Relaxed structures from a DFT study of the CsCl-type RuAl(110) / C11b WSi2(110) junction

They can include metastable forms and reference structures, such as a clean host or a free molecule. Learned potentials proposed many of the starting structures, and made any amorphous part.

The stack (Al55Ru55Si80W40), relaxed in r2SCAN under constraints:
230
Lattice="8.9892 0 0 0.5519 15.5851 0 0 0 33" pbc="T T F"
Al 4.495 0 6.5
Ru 6.971 0.708 6.5
Al 0.459 1.417 6.5
Ru 2.935 2.125 6.5
Al 5.412 2.834 6.5
Ru 7.889 3.542 6.5
Al 1.376 4.25 6.5
Ru 3.853 4.959 6.5
Al 6.33 5.667 6.5
Ru 8.806 6.376 6.5
Al 2.294 7.084 6.5
Ru 4.771 7.793 6.5
Al 7.247 8.501 6.5
Ru 0.735 9.209 6.5
Al 3.211 9.918 6.5
Ru 5.688 10.626 6.5
Al 8.165 11.335 6.5
Ru 1.652 12.043 6.5
Al 4.129 12.751 6.5
Ru 6.606 13.46 6.5
Al 9.082 14.168 6.5
Ru 2.57 14.877 6.5
Ru 0 0 8.602
Al 2.477 0.708 8.602
Ru 4.953 1.417 8.602
Al 7.43 2.125 8.602
Ru 0.918 2.834 8.602
Al 3.394 3.542 8.602
Ru 5.871 4.25 8.602
Al 8.348 4.959 8.602
Ru 1.835 5.667 8.602
Al 4.312 6.376 8.602
Ru 6.788 7.084 8.602
Al 0.276 7.793 8.602
Ru 2.753 8.501 8.602
Al 5.229 9.209 8.602
Ru 7.706 9.918 8.602
Al 1.193 10.626 8.602
Ru 3.67 11.335 8.602
Al 6.147 12.043 8.602
Ru 8.623 12.751 8.602
Al 2.111 13.46 8.602
Ru 4.588 14.168 8.602
Al 7.064 14.877 8.602
Ru 6.967 0.709 10.697
Al 0.448 1.415 10.684
Ru 2.925 2.118 10.694
Al 5.412 2.833 10.659
Ru 7.898 3.549 10.694
Al 1.386 4.252 10.684
Ru 3.856 4.958 10.697
Al 6.34 5.672 10.676
Ru 8.821 6.374 10.714
Al 2.31 7.078 10.682
Ru 4.788 7.793 10.703
Al 7.256 8.519 10.681
Ru 0.739 9.19 10.696
Al 3.209 9.91 10.685
Ru 5.688 10.626 10.707
Al 8.166 11.342 10.685
Ru 1.647 12.062 10.696
Al 4.119 12.733 10.681
Ru 6.588 13.459 10.702
Al 9.065 14.174 10.682
Ru 2.554 14.878 10.714
Al 5.035 15.58 10.676
Al 1.193 10.626 12.735
Al 2.463 0.737 12.842
Ru 4.928 1.436 12.754
Al 7.431 2.105 12.797
Ru 0.917 2.833 12.784
Al 3.391 3.562 12.797
Ru 5.894 4.23 12.753
Al 8.359 4.929 12.842
Ru 1.849 5.67 12.806
Al 4.36 6.335 12.786
Ru 6.851 7.097 12.773
Ru 2.8 8.459 12.799
Al 5.273 9.222 12.816
Ru 7.744 9.933 12.805
Ru 3.631 11.319 12.804
Al 6.101 12.029 12.815
Ru 8.574 12.792 12.8
Ru 4.524 14.155 12.772
Al 7.014 14.917 12.786
Ru 9.526 15.582 12.806
Al 0.324 7.802 12.856
Al 2.061 13.449 12.856
Al 4.412 0.012 14.689
Al 0.508 1.424 14.746
Al 5.411 2.833 14.737
Al 1.324 4.242 14.746
Al 6.409 5.654 14.689
Al 2.361 7.004 14.807
Al 7.319 8.55 14.799
Al 3.334 9.836 14.77
Al 8.038 11.415 14.771
Al 4.054 12.701 14.798
Al 9.014 14.247 14.807
Ru 4.853 7.738 14.923
Ru 6.522 13.512 14.923
Ru 0.847 9.295 15.008
Ru 1.537 11.956 15.007
Ru 6.782 0.713 15.113
Ru 2.965 2.293 15.097
Ru 7.856 3.372 15.096
Ru 4.039 4.952 15.113
Ru 8.811 6.351 15.119
Ru 2.564 14.9 15.12
Ru 5.686 10.626 15.158
Si 4.421 6.222 17.027
Si 6.948 15.026 17.026
Si 6.579 2.191 17.074
Si 4.239 3.473 17.073
Si 6.689 7.35 17.083
Si 2.252 10.025 17.131
Si 9.118 11.224 17.131
Si 4.681 13.899 17.086
W 4.208 0.844 17.233
W 8.732 0.825 17.242
Si 1.946 2.083 17.194
Si 8.872 3.58 17.195
W 2.086 4.838 17.243
W 6.609 4.819 17.232
Si 6.78 9.955 17.195
Si 4.588 11.293 17.195
W 8.945 8.614 17.284
W 4.444 8.734 17.264
W 6.925 12.514 17.265
W 2.424 12.634 17.284
Si 8.881 6.045 17.408
Si 2.189 7.422 17.38
Si 9.178 13.825 17.381
Si 2.488 15.203 17.408
Si 5.327 0.237 19.433
Si 7.609 1.531 19.43
W 5.408 2.831 19.436
Si 3.208 4.132 19.43
Si 5.49 5.426 19.433
Si 0.806 0.243 19.536
Si 3.138 1.541 19.458
W 0.914 2.831 19.488
Si 7.679 4.122 19.458
Si 1.021 5.419 19.535
W 3.3 6.721 19.526
W 7.778 6.729 19.536
Si 1.083 8.037 19.545
Si 5.575 8.028 19.472
Si 3.394 9.331 19.507
Si 7.883 9.323 19.5
W 1.189 10.624 19.502
W 5.684 10.624 19.503
Si 3.485 11.925 19.5
Si 7.974 11.916 19.507
Si 1.296 13.211 19.545
Si 5.794 13.22 19.473
W 3.59 14.519 19.536
W 8.068 14.527 19.526
Si 6.495 2.186 21.737
Si 4.32 3.476 21.737
W 4.218 0.884 21.763
W 8.706 0.89 21.775
Si 2.009 2.186 21.759
Si 8.806 3.476 21.759
W 2.109 4.772 21.775
W 6.596 4.777 21.763
Si 4.393 6.073 21.769
Si 8.879 6.078 21.772
Si 2.207 7.371 21.777
Si 6.689 7.375 21.778
W 4.49 8.677 21.779
W 8.984 8.68 21.787
Si 2.282 9.977 21.774
Si 6.773 9.975 21.767
Si 4.593 11.271 21.767
Si 9.084 11.27 21.774
W 2.382 12.567 21.787
W 6.877 12.57 21.779
Si 4.677 13.872 21.778
Si 9.16 13.876 21.777
Si 2.487 15.169 21.772
Si 6.974 15.174 21.769
Si 0.81 0.236 24.043
Si 5.305 0.236 24.043
Si 3.123 1.528 24.043
Si 7.618 1.528 24.043
W 0.912 2.831 24.043
W 5.407 2.831 24.043
Si 3.195 4.133 24.043
Si 7.69 4.133 24.043
Si 1.014 5.425 24.043
Si 5.509 5.425 24.043
W 3.297 6.727 24.043
W 7.792 6.727 24.043
Si 1.086 8.029 24.043
Si 5.581 8.029 24.043
Si 3.399 9.321 24.043
Si 7.894 9.321 24.043
W 1.188 10.623 24.043
W 5.683 10.623 24.043
Si 3.471 11.925 24.043
Si 7.966 11.925 24.043
Si 1.29 13.217 24.043
Si 5.785 13.217 24.043
W 3.573 14.519 24.043
W 8.068 14.519 24.043
W 4.214 0.882 26.32
W 8.709 0.882 26.32
Si 2.003 2.184 26.32
Si 6.497 2.184 26.32
Si 4.316 3.477 26.32
Si 8.811 3.477 26.32
W 2.105 4.779 26.32
W 6.599 4.779 26.32
Si 4.388 6.081 26.32
Si 8.882 6.081 26.32
Si 2.207 7.373 26.32
Si 6.701 7.373 26.32
W 4.49 8.675 26.32
W 8.984 8.675 26.32
Si 2.279 9.977 26.32
Si 6.773 9.977 26.32
Si 4.592 11.269 26.32
Si 9.086 11.269 26.32
W 2.381 12.571 26.32
W 6.875 12.571 26.32
Si 4.664 13.873 26.32
Si 9.158 13.873 26.32
Si 2.483 15.165 26.32
Si 6.977 15.165 26.32

The stack (Al55Ru55Si80W40), relaxed in r2SCAN under constraints:
230
Lattice="8.9892 0 0 0.5519 15.5851 0 0 0 33" pbc="T T F"
Al 4.495 0 6.5
Ru 6.971 0.708 6.5
Al 0.459 1.417 6.5
Ru 2.935 2.125 6.5
Al 5.412 2.834 6.5
Ru 7.889 3.542 6.5
Al 1.376 4.25 6.5
Ru 3.853 4.959 6.5
Al 6.33 5.667 6.5
Ru 8.806 6.376 6.5
Al 2.294 7.084 6.5
Ru 4.771 7.793 6.5
Al 7.247 8.501 6.5
Ru 0.735 9.209 6.5
Al 3.211 9.918 6.5
Ru 5.688 10.626 6.5
Al 8.165 11.335 6.5
Ru 1.652 12.043 6.5
Al 4.129 12.751 6.5
Ru 6.606 13.46 6.5
Al 9.082 14.168 6.5
Ru 2.57 14.877 6.5
Ru 0 0 8.602
Al 2.477 0.708 8.602
Ru 4.953 1.417 8.602
Al 7.43 2.125 8.602
Ru 0.918 2.834 8.602
Al 3.394 3.542 8.602
Ru 5.871 4.25 8.602
Al 8.348 4.959 8.602
Ru 1.835 5.667 8.602
Al 4.312 6.376 8.602
Ru 6.788 7.084 8.602
Al 0.276 7.793 8.602
Ru 2.753 8.501 8.602
Al 5.229 9.209 8.602
Ru 7.706 9.918 8.602
Al 1.193 10.626 8.602
Ru 3.67 11.335 8.602
Al 6.147 12.043 8.602
Ru 8.623 12.751 8.602
Al 2.111 13.46 8.602
Ru 4.588 14.168 8.602
Al 7.064 14.877 8.602
Al 5.395 2.831 10.649
Al 4.498 -0.001 10.667
Ru 6.981 0.725 10.681
Al 0.458 1.416 10.689
Ru 2.922 2.126 10.71
Ru 7.875 3.543 10.701
Al 1.362 4.248 10.694
Ru 3.838 4.97 10.692
Al 6.319 5.678 10.675
Ru 8.794 6.369 10.711
Al 2.284 7.079 10.69
Ru 4.769 7.802 10.705
Al 7.253 8.517 10.684
Ru 0.736 9.195 10.724
Al 3.214 9.91 10.691
Ru 5.701 10.619 10.721
Al 8.177 11.325 10.689
Ru 1.663 12.044 10.694
Al 4.141 12.756 10.676
Ru 6.618 13.445 10.683
Al 9.087 14.163 10.689
Ru 2.571 14.881 10.705
Ru 5.823 4.224 12.735
Al 7.092 14.902 12.701
Al 2.464 0.713 12.834
Ru 4.933 1.443 12.765
Al 7.4 2.105 12.827
Ru 0.853 2.833 12.817
Al 3.327 3.594 12.793
Al 8.303 4.928 12.837
Ru 1.804 5.665 12.804
Al 4.312 6.374 12.799
Ru 6.798 7.111 12.774
Ru 2.778 8.464 12.822
Ru 7.739 9.92 12.848
Al 1.23 10.586 12.792
Ru 3.684 11.353 12.774
Al 6.168 12.047 12.821
Ru 8.659 12.719 12.79
Al 2.149 13.472 12.812
Ru 4.621 14.185 12.764
Ru 0.56 15.582 12.805
Al 0.288 7.768 12.866
Al 5.253 9.212 12.856
Al 6.3 5.626 14.62
Al 4.508 0.07 14.749
Al 5.245 2.884 14.747
Al 3.302 9.912 14.725
Al 0.461 1.401 14.841
Al 1.28 4.25 14.813
Al 2.252 7.02 14.828
Al 7.28 8.502 14.802
Al 8.105 11.331 14.836
Al 4.183 12.814 14.77
Al 9.259 14.119 14.759
Ru 2.88 2.222 14.939
Ru 6.707 13.574 14.871
Ru 7 0.575 15.022
Ru 1.641 11.99 14.95
Ru 3.806 5.037 15.086
Ru 8.709 6.29 15.056
Ru 4.874 7.719 15.137
Ru 2.736 14.873 15.134
Ru 7.597 3.421 15.184
Ru 0.916 9.204 15.182
Ru 5.585 10.733 15.168
Si 1.822 10.571 17.046
Si 5.882 -0.001 17.128
Si 1.501 2.667 17.076
Si 3.784 3.873 17.105
Si 3.863 6.562 17.053
Si 4.126 14.337 17.145
Si 1.371 0.095 17.212
W 3.739 1.328 17.215
Si 6.088 2.649 17.157
Si 8.422 4.089 17.227
W 6.139 5.321 17.196
Si 1.637 7.86 17.235
Si 6.196 7.942 17.178
Si 4.088 11.699 17.163
Si 8.599 14.424 17.221
W 8.232 1.408 17.316
W 1.621 5.308 17.287
Si 8.399 6.593 17.349
W 3.95 9.194 17.285
W 8.432 9.17 17.292
Si 8.65 11.84 17.311
W 6.349 12.978 17.251
W 1.853 13.113 17.3
Si 6.268 10.404 17.364
Si 2.625 2.028 19.45
Si 4.992 5.926 19.413
Si 0.317 0.746 19.513
Si 4.809 0.738 19.468
Si 7.117 2.037 19.487
W 0.422 3.341 19.515
W 4.917 3.336 19.465
Si 2.711 4.622 19.464
Si 7.189 4.633 19.459
Si 0.517 5.928 19.522
W 2.789 7.222 19.506
W 7.267 7.228 19.522
Si 0.583 8.534 19.505
Si 5.05 8.514 19.487
Si 2.863 9.814 19.479
W 0.667 11.109 19.527
W 5.162 11.119 19.538
Si 2.954 12.414 19.491
Si 7.454 12.422 19.531
Si 0.775 13.732 19.521
Si 5.269 13.717 19.485
W 3.071 15.02 19.497
W 7.551 15.02 19.513
Si 7.372 9.814 19.551
Si 1.423 0.083 21.768
Si 5.912 0.084 21.77
W 3.708 1.381 21.772
W 8.197 1.378 21.783
Si 1.504 2.682 21.769
Si 5.992 2.685 21.758
Si 3.815 3.977 21.75
Si 8.301 3.975 21.759
W 1.603 5.273 21.78
W 6.089 5.277 21.773
Si 3.884 6.573 21.756
Si 8.372 6.573 21.773
Si 1.699 7.868 21.769
Si 6.181 7.868 21.781
W 3.979 9.175 21.784
W 8.475 9.171 21.796
Si 1.771 10.471 21.781
Si 6.26 10.473 21.785
Si 4.072 11.771 21.782
Si 8.571 11.768 21.782
W 1.868 13.07 21.781
W 6.363 13.072 21.788
Si 4.157 14.372 21.764
Si 8.649 14.374 21.779
Si 0.3 0.734 24.049
Si 4.795 0.734 24.049
Si 2.613 2.026 24.049
Si 7.108 2.026 24.049
W 0.402 3.328 24.049
W 4.897 3.328 24.049
Si 2.685 4.63 24.049
Si 7.18 4.63 24.049
Si 0.504 5.922 24.049
Si 4.999 5.922 24.049
W 2.787 7.224 24.049
W 7.282 7.224 24.049
Si 0.576 8.527 24.049
Si 5.071 8.527 24.049
Si 2.889 9.819 24.049
Si 7.384 9.819 24.049
W 0.678 11.121 24.049
W 5.173 11.121 24.049
Si 2.961 12.423 24.049
Si 7.456 12.423 24.049
Si 0.78 13.715 24.049
Si 5.275 13.715 24.049
W 3.063 15.017 24.049
W 7.558 15.017 24.049
Si 1.421 0.078 26.326
Si 5.915 0.078 26.326
W 3.704 1.38 26.326
W 8.199 1.38 26.326
Si 1.493 2.682 26.326
Si 5.987 2.682 26.326
Si 3.806 3.974 26.326
Si 8.301 3.974 26.326
W 1.595 5.276 26.326
W 6.089 5.276 26.326
Si 3.878 6.578 26.326
Si 8.373 6.578 26.326
Si 1.697 7.87 26.326
Si 6.191 7.87 26.326
W 3.98 9.173 26.326
W 8.475 9.173 26.326
Si 1.769 10.475 26.326
Si 6.263 10.475 26.326
Si 4.082 11.767 26.326
Si 8.577 11.767 26.326
W 1.871 13.069 26.326
W 6.365 13.069 26.326
Si 4.154 14.371 26.326
Si 8.649 14.371 26.326

The stack (Al55Ru55Si80W40), relaxed in r2SCAN under constraints:
230
Lattice="8.9892 0 0 0.5519 15.5851 0 0 0 33" pbc="T T F"
Al 4.495 0 6.5
Ru 6.971 0.708 6.5
Al 0.459 1.417 6.5
Ru 2.935 2.125 6.5
Al 5.412 2.834 6.5
Ru 7.889 3.542 6.5
Al 1.376 4.25 6.5
Ru 3.853 4.959 6.5
Al 6.33 5.667 6.5
Ru 8.806 6.376 6.5
Al 2.294 7.084 6.5
Ru 4.771 7.793 6.5
Al 7.247 8.501 6.5
Ru 0.735 9.209 6.5
Al 3.211 9.918 6.5
Ru 5.688 10.626 6.5
Al 8.165 11.335 6.5
Ru 1.652 12.043 6.5
Al 4.129 12.751 6.5
Ru 6.606 13.46 6.5
Al 9.082 14.168 6.5
Ru 2.57 14.877 6.5
Ru 0 0 8.602
Al 2.477 0.708 8.602
Ru 4.953 1.417 8.602
Al 7.43 2.125 8.602
Ru 0.918 2.834 8.602
Al 3.394 3.542 8.602
Ru 5.871 4.25 8.602
Al 8.348 4.959 8.602
Ru 1.835 5.667 8.602
Al 4.312 6.376 8.602
Ru 6.788 7.084 8.602
Al 0.276 7.793 8.602
Ru 2.753 8.501 8.602
Al 5.229 9.209 8.602
Ru 7.706 9.918 8.602
Al 1.193 10.626 8.602
Ru 3.67 11.335 8.602
Al 6.147 12.043 8.602
Ru 8.623 12.751 8.602
Al 2.111 13.46 8.602
Ru 4.588 14.168 8.602
Al 7.064 14.877 8.602
Al 4.147 12.754 10.648
Al 4.492 0.001 10.666
Ru 6.97 0.703 10.705
Al 0.454 1.423 10.689
Ru 2.922 2.141 10.684
Al 5.399 2.828 10.675
Ru 7.877 3.541 10.694
Al 1.362 4.26 10.688
Ru 3.839 4.965 10.721
Al 6.326 5.675 10.691
Ru 8.805 6.39 10.723
Al 2.289 7.068 10.684
Ru 4.773 7.783 10.704
Al 7.258 8.506 10.689
Ru 0.748 9.216 10.71
Al 3.223 9.907 10.675
Ru 5.705 10.615 10.692
Al 8.181 11.337 10.693
Ru 1.667 12.041 10.701
Ru 6.621 13.459 10.711
Al 9.084 14.17 10.689
Ru 2.561 14.86 10.682
Al 2.45 0.685 12.703
Ru 3.72 11.36 12.735
Ru 8.984 0.003 12.807
Ru 4.917 1.399 12.765
Al 7.389 2.111 12.81
Ru 0.878 2.868 12.792
Al 3.368 3.536 12.823
Ru 5.852 4.231 12.772
Al 8.308 5.001 12.791
Ru 1.801 5.664 12.847
Ru 6.764 7.121 12.819
Ru 2.745 8.475 12.774
Al 5.232 9.212 12.798
Ru 7.74 9.92 12.803
Al 1.242 10.655 12.839
Al 6.218 11.991 12.793
Ru 8.692 12.752 12.816
Al 2.145 13.48 12.826
Ru 4.611 14.142 12.764
Al 7.081 14.873 12.835
Al 4.289 6.375 12.854
Al 9.254 7.814 12.865
Al 3.245 9.958 14.622
Al 6.236 5.671 14.719
Al 4.3 12.7 14.744
Al 5.036 15.514 14.75
Al 0.274 1.47 14.759
Al 5.347 2.767 14.771
Al 1.425 4.259 14.837
Al 2.268 7.08 14.799
Al 7.288 8.565 14.825
Al 8.269 11.333 14.811
Al 9.084 14.183 14.839
Ru 2.824 2.012 14.88
Ru 7.886 3.595 14.942
Ru 6.666 13.363 14.94
Ru 2.543 15.012 15.029
Ru 6.806 0.712 15.137
Ru 4.675 7.872 15.133
Ru 0.834 9.284 15.054
Ru 5.744 10.551 15.088
Ru 3.952 4.858 15.167
Ru 8.614 6.384 15.188
Ru 1.948 12.164 15.181
Si 7.743 5.017 17.044
Si 3.132 0.015 17.13
Si 5.436 1.258 17.147
Si 5.694 9.031 17.051
Si 5.774 11.723 17.101
Si 8.057 12.926 17.073
Si 0.969 1.173 17.206
Si 5.477 3.895 17.158
Si 3.364 7.652 17.177
Si 7.929 7.738 17.232
W 3.421 10.275 17.197
Si 1.137 11.507 17.232
Si 3.469 12.941 17.158
W 5.821 14.268 17.218
Si 8.186 15.498 17.212
W 7.715 2.481 17.297
W 3.217 2.619 17.256
Si 0.921 3.758 17.329
W 1.13 6.423 17.291
W 5.614 6.4 17.279
Si 1.163 9.006 17.349
W 7.938 10.288 17.288
W 1.326 14.185 17.311
Si 3.297 5.193 17.368
Si 4.568 9.669 19.413
Si 6.936 13.566 19.45
W 2.008 0.575 19.51
W 6.491 0.575 19.497
Si 4.293 1.878 19.486
Si 8.787 1.863 19.52
Si 2.109 3.173 19.534
Si 6.608 3.181 19.489
W 4.402 4.476 19.537
W 8.894 4.486 19.529
Si 6.699 5.781 19.476
Si 4.512 7.08 19.485
Si 8.979 7.061 19.503
W 2.293 8.368 19.521
W 6.772 8.373 19.504
Si 9.043 9.667 19.522
Si 2.371 10.962 19.461
Si 6.849 10.973 19.463
W 4.642 12.259 19.466
W 9.139 12.255 19.516
Si 2.443 13.559 19.486
Si 9.244 14.849 19.511
Si 4.752 14.856 19.469
Si 2.189 5.782 19.551
Si 5.745 11.618 21.749
Si 0.912 1.221 21.779
Si 5.404 1.223 21.764
W 3.198 2.523 21.788
W 7.694 2.525 21.78
Si 0.989 3.827 21.782
Si 5.49 3.824 21.782
Si 3.301 5.122 21.784
Si 7.789 5.124 21.782
W 1.085 6.424 21.795
W 5.583 6.419 21.783
Si 3.38 7.727 21.78
Si 7.862 7.727 21.767
Si 1.188 9.021 21.773
Si 5.676 9.021 21.755
W 3.471 10.318 21.773
W 7.958 10.322 21.779
Si 1.259 11.62 21.759
Si 3.568 12.91 21.758
Si 8.056 12.913 21.768
W 1.363 14.216 21.782
W 5.854 14.213 21.772
Si 3.649 15.511 21.768
Si 8.138 15.512 21.767
W 2.002 0.578 24.048
W 6.497 0.578 24.048
Si 4.286 1.88 24.048
Si 8.78 1.88 24.048
Si 2.104 3.172 24.048
Si 6.599 3.172 24.048
W 4.388 4.474 24.048
W 8.882 4.474 24.048
Si 2.176 5.776 24.048
Si 6.671 5.776 24.048
Si 4.49 7.068 24.048
Si 8.984 7.068 24.048
W 2.278 8.37 24.048
W 6.773 8.37 24.048
Si 4.561 9.672 24.048
Si 9.056 9.672 24.048
Si 2.38 10.964 24.048
Si 6.875 10.964 24.048
W 4.663 12.266 24.048
W 9.158 12.266 24.048
Si 2.452 13.569 24.048
Si 6.947 13.569 24.048
Si 4.765 14.861 24.048
Si 9.26 14.861 24.048
Si 0.912 1.224 26.325
Si 5.406 1.224 26.325
W 3.195 2.526 26.325
W 7.689 2.526 26.325
Si 0.984 3.828 26.325
Si 5.478 3.828 26.325
Si 3.297 5.12 26.325
Si 7.791 5.12 26.325
W 1.086 6.422 26.325
W 5.58 6.422 26.325
Si 3.369 7.724 26.325
Si 7.863 7.724 26.325
Si 1.188 9.016 26.325
Si 5.682 9.016 26.325
W 3.471 10.318 26.325
W 7.965 10.318 26.325
Si 1.26 11.62 26.325
Si 5.754 11.62 26.325
Si 3.573 12.913 26.325
Si 8.067 12.913 26.325
W 1.362 14.215 26.325
W 5.856 14.215 26.325
Si 3.645 15.517 26.325
Si 8.139 15.517 26.325

The stack (Al55Ru55Si78W39), relaxed in r2SCAN under constraints:
227
Lattice="8.9892 0 0 0.5519 15.5851 0 0 0 33" pbc="T T F"
Al 4.495 0 6.5
Ru 6.971 0.708 6.5
Al 0.459 1.417 6.5
Ru 2.935 2.125 6.5
Al 5.412 2.834 6.5
Ru 7.889 3.542 6.5
Al 1.376 4.25 6.5
Ru 3.853 4.959 6.5
Al 6.33 5.667 6.5
Ru 8.806 6.376 6.5
Al 2.294 7.084 6.5
Ru 4.771 7.793 6.5
Al 7.247 8.501 6.5
Ru 0.735 9.209 6.5
Al 3.211 9.918 6.5
Ru 5.688 10.626 6.5
Al 8.165 11.335 6.5
Ru 1.652 12.043 6.5
Al 4.129 12.751 6.5
Ru 6.606 13.46 6.5
Al 9.082 14.168 6.5
Ru 2.57 14.877 6.5
Ru 0 0 8.602
Al 2.477 0.708 8.602
Ru 4.953 1.417 8.602
Al 7.43 2.125 8.602
Ru 0.918 2.834 8.602
Al 3.394 3.542 8.602
Ru 5.871 4.25 8.602
Al 8.348 4.959 8.602
Ru 1.835 5.667 8.602
Al 4.312 6.376 8.602
Ru 6.788 7.084 8.602
Al 0.276 7.793 8.602
Ru 2.753 8.501 8.602
Al 5.229 9.209 8.602
Ru 7.706 9.918 8.602
Al 1.193 10.626 8.602
Ru 3.67 11.335 8.602
Al 6.147 12.043 8.602
Ru 8.623 12.751 8.602
Al 2.111 13.46 8.602
Ru 4.588 14.168 8.602
Al 7.064 14.877 8.602
Al 4.5 0.021 10.711
Ru 6.97 0.723 10.694
Al 0.458 1.423 10.676
Ru 2.931 2.132 10.729
Al 5.403 2.824 10.717
Ru 7.875 3.544 10.719
Al 1.362 4.237 10.675
Ru 3.843 4.933 10.727
Al 6.309 5.633 10.7
Ru 8.79 6.367 10.695
Al 2.291 7.075 10.65
Ru 4.774 7.785 10.692
Al 7.25 8.502 10.673
Ru 0.737 9.211 10.68
Al 3.218 9.922 10.663
Ru 5.693 10.627 10.699
Al 8.175 11.333 10.673
Ru 1.67 12.053 10.692
Al 4.144 12.794 10.685
Ru 6.612 13.45 10.693
Al 9.087 14.168 10.674
Ru 2.583 14.889 10.713
Ru 1.818 5.676 12.744
Ru 2.758 8.482 12.728
Ru 3.715 11.364 12.738
Al 7.092 14.87 12.726
Al 7.399 2.123 12.833
Ru 0.877 2.833 12.792
Al 8.316 4.983 12.839
Al 4.302 6.337 12.815
Ru 6.765 7.08 12.763
Al 9.251 7.826 12.772
Al 5.225 9.186 12.813
Ru 7.718 9.922 12.769
Al 1.23 10.603 12.762
Al 6.185 12.046 12.824
Ru 8.672 12.724 12.78
Al 2.165 13.489 12.814
Ru 0.561 15.582 12.761
Al 2.485 0.72 12.855
Ru 4.922 1.441 12.881
Al 3.357 3.521 12.915
Ru 5.833 4.21 12.879
Ru 4.645 14.211 12.856
Al 3.268 9.928 14.629
Al 1.342 4.294 14.697
Al 2.256 7.106 14.723
Al 7.163 8.509 14.711
Al 9.18 14.148 14.735
Al 0.392 1.368 14.772
Al 6.378 5.695 14.758
Al 8.225 11.25 14.781
Al 4.181 12.776 14.766
Ru 6.889 0.636 14.938
Ru 1.732 12.027 14.924
Al 4.424 0.028 14.978
Al 5.374 2.819 14.997
Ru 8.81 6.576 15.003
Ru 5.693 10.59 15.018
Ru 6.754 13.502 15.042
Ru 7.926 3.539 15.118
Ru 4.683 7.682 15.055
Ru 0.867 9.261 15.063
Ru 2.531 14.927 15.137
Ru 2.814 2.158 15.198
Ru 3.725 4.976 15.2
Si 0.894 2.796 16.888
Si 0.997 7.895 17.034
Si 1.093 10.624 16.981
Si 7.777 14.645 17.026
Si 0.723 0.107 17.121
W 7.648 1.549 17.146
Si 3.303 3.614 17.09
Si 3.314 6.632 17.06
Si 7.692 6.561 17.115
Si 3.338 11.824 17.067
W 0.975 5.293 17.161
W 5.46 5.367 17.225
Si 5.599 8.013 17.165
W 3.344 9.264 17.169
W 7.8 9.288 17.178
Si 7.829 11.886 17.245
W 5.588 13.06 17.201
W 1.11 13.164 17.189
Si 3.435 14.399 17.23
Si 7.639 4.125 17.343
Si 5.587 10.534 17.325
Si 6.385 2.068 19.27
Si 2.075 4.668 19.327
Si 4.122 0.826 19.394
Si 8.609 0.802 19.395
Si 2 2.063 19.398
W 8.799 3.382 19.415
Si 6.516 4.658 19.443
Si 4.341 5.99 19.385
Si 8.862 5.986 19.38
W 2.135 7.294 19.377
W 6.637 7.296 19.428
Si 4.404 8.585 19.398
Si 8.915 8.585 19.366
Si 2.197 9.885 19.36
W 8.984 11.176 19.433
Si 2.265 12.489 19.393
Si 6.76 12.507 19.44
Si 4.596 13.833 19.405
Si 9.05 13.803 19.386
W 2.379 15.093 19.434
W 6.86 15.072 19.445
W 4.242 3.399 19.481
Si 6.717 9.882 19.452
W 4.475 11.187 19.463
Si 0.74 0.156 21.69
Si 5.237 0.154 21.674
W 3.038 1.438 21.717
W 7.531 1.447 21.697
Si 0.843 2.74 21.681
Si 5.34 2.731 21.684
Si 3.138 4.035 21.661
Si 7.643 4.025 21.669
W 0.933 5.337 21.687
W 5.428 5.34 21.695
Si 3.212 6.636 21.663
Si 7.717 6.634 21.682
Si 1.033 7.933 21.659
Si 5.522 7.931 21.681
W 3.306 9.236 21.69
W 7.809 9.23 21.698
Si 1.1 10.54 21.674
Si 5.59 10.538 21.69
Si 3.397 11.839 21.695
Si 7.903 11.84 21.686
W 1.196 13.145 21.69
W 5.688 13.134 21.712
Si 3.489 14.44 21.684
Si 7.969 14.446 21.663
Si 4.126 0.798 23.959
Si 8.62 0.798 23.959
Si 1.944 2.09 23.959
Si 6.439 2.09 23.959
W 4.228 3.392 23.959
W 8.722 3.392 23.959
Si 2.016 4.695 23.959
Si 6.511 4.695 23.959
Si 4.33 5.987 23.959
Si 8.824 5.987 23.959
W 2.118 7.289 23.959
W 6.613 7.289 23.959
Si 4.402 8.591 23.959
Si 8.896 8.591 23.959
Si 2.22 9.883 23.959
Si 6.715 9.883 23.959
W 4.503 11.185 23.959
W 8.998 11.185 23.959
Si 2.292 12.487 23.959
Si 6.787 12.487 23.959
Si 4.605 13.779 23.959
Si 9.1 13.779 23.959
W 2.394 15.081 23.959
W 6.889 15.081 23.959
Si 0.752 0.142 26.236
Si 5.246 0.142 26.236
W 3.035 1.444 26.236
W 7.529 1.444 26.236
Si 0.824 2.746 26.236
Si 5.318 2.746 26.236
Si 3.137 4.038 26.236
Si 7.631 4.038 26.236
W 0.926 5.341 26.236
W 5.42 5.341 26.236
Si 3.209 6.643 26.236
Si 7.703 6.643 26.236
Si 1.028 7.935 26.236
Si 5.522 7.935 26.236
W 3.311 9.237 26.236
W 7.805 9.237 26.236
Si 1.1 10.539 26.236
Si 5.594 10.539 26.236
Si 3.413 11.831 26.236
Si 7.907 11.831 26.236
W 1.202 13.133 26.236
W 5.696 13.133 26.236
Si 3.485 14.435 26.236
Si 7.979 14.435 26.236
